Relaxed surfaces of LaScSe3 (Pnma)

Miller indices refer to the conventional cell with roughly a = 7.5 Å, b = 10.0 Å, c = 6.8 Å. A slab's termination, or an adsorbate's site, needn't be the most stable one. Unless it was free, the lattice is the bulk crystal's, which may come from another functional.

A (101) slab (12 La, 12 Sc and 36 Se atoms), relaxed in r2SCAN+rVV10:
60
Lattice="10.0137 0 0 0 10.1364 0 0 0 30.8755" pbc="T T F"
Se 0.64 1.404 7.831
Se 4.367 1.404 7.831
La 2.503 3.632 8.508
La 2.503 9.658 8.947
Se 2.503 6.637 9.158
Se 5.448 4.301 9.654
Se 9.573 4.301 9.654
Se 7.51 1.068 9.942
Sc 5.094 1.743 10.317
Sc 9.927 1.743 10.317
Sc 0.094 6.66 10.527
Sc 4.913 6.66 10.527
Se 2.503 2.156 10.981
Se 7.51 7.131 10.963
Se 0.474 9.223 11.122
Se 4.533 9.223 11.122
La 7.51 4.268 12.036
La 7.51 9.78 12.516
Se 0.668 5.82 12.885
Se 4.339 5.82 12.885
Se 5.562 2.16 12.985
Se 9.459 2.16 12.985
La 2.503 8.361 13.328
La 2.503 3.512 13.642
Se 2.503 0.787 14.737
Se 5.601 8.794 14.722
Se 9.42 8.794 14.722
Se 7.51 5.479 14.872
Sc 0 1.188 15.438
Sc 5.007 1.188 15.438
Sc 0 6.256 15.438
Sc 5.007 6.256 15.438
Se 2.503 7.033 16.004
Se 7.51 1.589 16.138
Se 0.594 3.718 16.153
Se 4.413 3.718 16.153
La 7.51 9 17.234
La 7.51 4.151 17.547
Se 0.555 0.215 17.891
Se 4.452 0.215 17.891
Se 5.675 6.692 17.991
Se 9.346 6.692 17.991
La 2.503 2.732 18.36
La 2.503 8.244 18.84
Se 5.481 3.289 19.753
Se 9.54 3.289 19.753
Se 7.51 0.219 19.895
Se 2.503 5.382 19.913
Sc 5.1 5.852 20.348
Sc 9.92 5.852 20.348
Sc 0.087 0.633 20.558
Sc 4.92 0.633 20.558
Se 2.503 1.308 20.933
Se 0.441 8.211 21.221
Se 4.566 8.211 21.221
Se 7.51 5.875 21.718
La 7.51 2.854 21.928
La 7.51 8.88 22.368
Se 5.647 0.972 23.045
Se 9.373 0.972 23.045

A (100) slab (8 La, 8 Sc and 24 Se atoms), relaxed in r2SCAN+rVV10:
40
Lattice="6.776 0 0 0 10.0137 0 0 0 29.7478" pbc="T T F"
Se 4.418 5.257 8.009
Se 4.418 9.764 8.009
Se 0.797 7.51 8.58
La 3.639 2.503 8.947
Se 6.558 2.503 9.082
Sc 6.629 5.205 9.308
Sc 6.629 9.815 9.308
La 3.495 7.51 9.836
Se 2.137 0.508 10.687
Se 2.137 4.498 10.687
Se 5.569 5.629 11.626
Se 5.569 9.392 11.626
La 0.308 2.503 12.168
Se 2.502 7.51 12.716
Sc 3.346 5.043 12.989
Sc 3.346 9.977 12.989
Se 4.221 2.503 13.096
La 6.531 7.51 13.829
Se 1.157 0.601 14.391
Se 1.157 4.406 14.391
Se 4.545 5.608 15.357
Se 4.545 9.413 15.357
La 3.143 2.503 15.919
Se 0.833 7.51 16.652
Sc 6.734 0.036 16.758
Sc 6.734 4.97 16.758
Se 5.89 2.503 17.032
La 3.696 7.51 17.58
Se 2.181 0.622 18.121
Se 2.181 4.385 18.121
Se 5.525 5.515 19.061
Se 5.525 9.505 19.061
La 0.107 2.503 19.912
Sc 3.241 0.198 20.44
Sc 3.241 4.808 20.44
Se 3.17 7.51 20.666
La 0.251 7.51 20.801
Se 4.185 2.503 21.168
Se 1.03 0.25 21.739
Se 1.03 4.757 21.739

A (121) slab (12 La, 12 Sc and 36 Se atoms), relaxed in r2SCAN+rVV10:
60
Lattice="10.1364 0 0 -1.077 14.2078 0 0 0 25.6309" pbc="T T F"
Se 0.995 13.737 7.747
Se 7.208 4.29 7.898
Se 2.077 6.371 7.993
Se 7.545 11.267 8.069
Se 4.936 8.666 8.25
La 9.609 5.637 9.139
La 4.833 5.752 9.051
Se 5.4 0.953 9.19
Sc 2.726 1.39 9.216
Sc 7.74 2.12 9.218
Se 0.232 2.693 9.153
Sc 2.504 8.608 9.258
Sc 7.262 9.113 9.407
La 5.246 12.36 9.644
La -0.206 12.077 9.699
Se -0.164 8.795 9.808
Se 2.62 11.056 10.445
Se 7.71 13.929 10.596
Se 3.416 3.711 10.711
Se 7.07 6.744 10.721
Se 2.37 0.289 11.535
Se 3.335 7.483 11.451
Se 6.405 10.316 11.482
Se 7.403 2.982 11.605
Se 0.263 5.4 11.969
La 0.117 2.248 12.166
La 4.807 1.939 12.688
Sc 2.803 5.27 12.815
Sc 7.872 5.27 12.815
Sc 2.265 12.374 12.815
Sc 7.333 12.374 12.815
Se 4.781 13.33 12.752
La 0.8 8.601 12.943
Se -0.251 11.418 12.879
La 5.489 8.292 13.465
Se 5.343 5.141 13.662
Se 8.34 7.559 14.026
Se 9.338 0.224 14.149
Se 3.237 10.251 14.096
Se 2.271 3.058 14.18
Se 8.673 3.796 14.91
Se 2.191 6.83 14.92
Se 6.956 10.819 15.035
Se 1.909 13.692 15.186
Se 5.77 1.746 15.823
La 4.736 12.671 15.932
La -0.716 12.388 15.987
Sc 8.481 1.428 16.224
Sc 3.102 1.933 16.372
Sc 8.003 8.42 16.413
Sc 2.88 9.151 16.415
Se 0.206 9.587 16.441
La 6.134 4.903 16.492
Se 5.374 7.847 16.477
La 0.773 4.788 16.58
Se 0.67 1.875 17.381
Se 3.53 4.169 17.638
Se 7.121 13.482 17.562
Se 8.535 6.251 17.733
Se 3.535 11.011 17.883

A (001) slab (8 La, 8 Sc and 24 Se atoms), relaxed in r2SCAN+rVV10:
40
Lattice="7.5387 0 0 0 10.0137 0 0 0 28.1633" pbc="T T F"
Se 6.24 0.27 7.809
Se 6.24 4.736 7.809
Se 3.838 7.51 8.405
La 0.315 2.503 8.944
Sc 4.039 5.016 9.09
Sc 4.039 10.004 9.09
La 6.755 7.51 9.197
Se 3.33 2.503 9.543
Se 1.392 5.525 10.145
Se 1.392 9.496 10.145
Se 5.195 5.582 11.31
Se 5.195 9.438 11.31
Se 7.289 2.503 11.718
La 2.959 7.51 11.963
Sc 0.055 5.049 12.427
Sc 0.055 9.972 12.427
La 4.475 2.503 12.589
Se 0.294 7.51 13.325
Se 2.366 0.613 13.57
Se 2.366 4.394 13.57
Se 6.135 0.613 14.594
Se 6.135 4.394 14.594
Se 4.064 7.51 14.839
La 0.705 2.503 15.574
Sc 3.824 5.049 15.737
Sc 3.824 9.972 15.737
La 6.728 7.51 16.201
Se 3.52 2.503 16.445
Se 1.426 5.582 16.853
Se 1.426 9.438 16.853
Se 5.161 5.525 18.018
Se 5.161 9.496 18.018
Se 7.099 2.503 18.62
La 2.986 7.51 18.966
Sc 0.27 5.016 19.073
Sc 0.27 10.004 19.073
La 4.084 2.503 19.219
Se 0.068 7.51 19.759
Se 2.471 0.27 20.355
Se 2.471 4.736 20.355
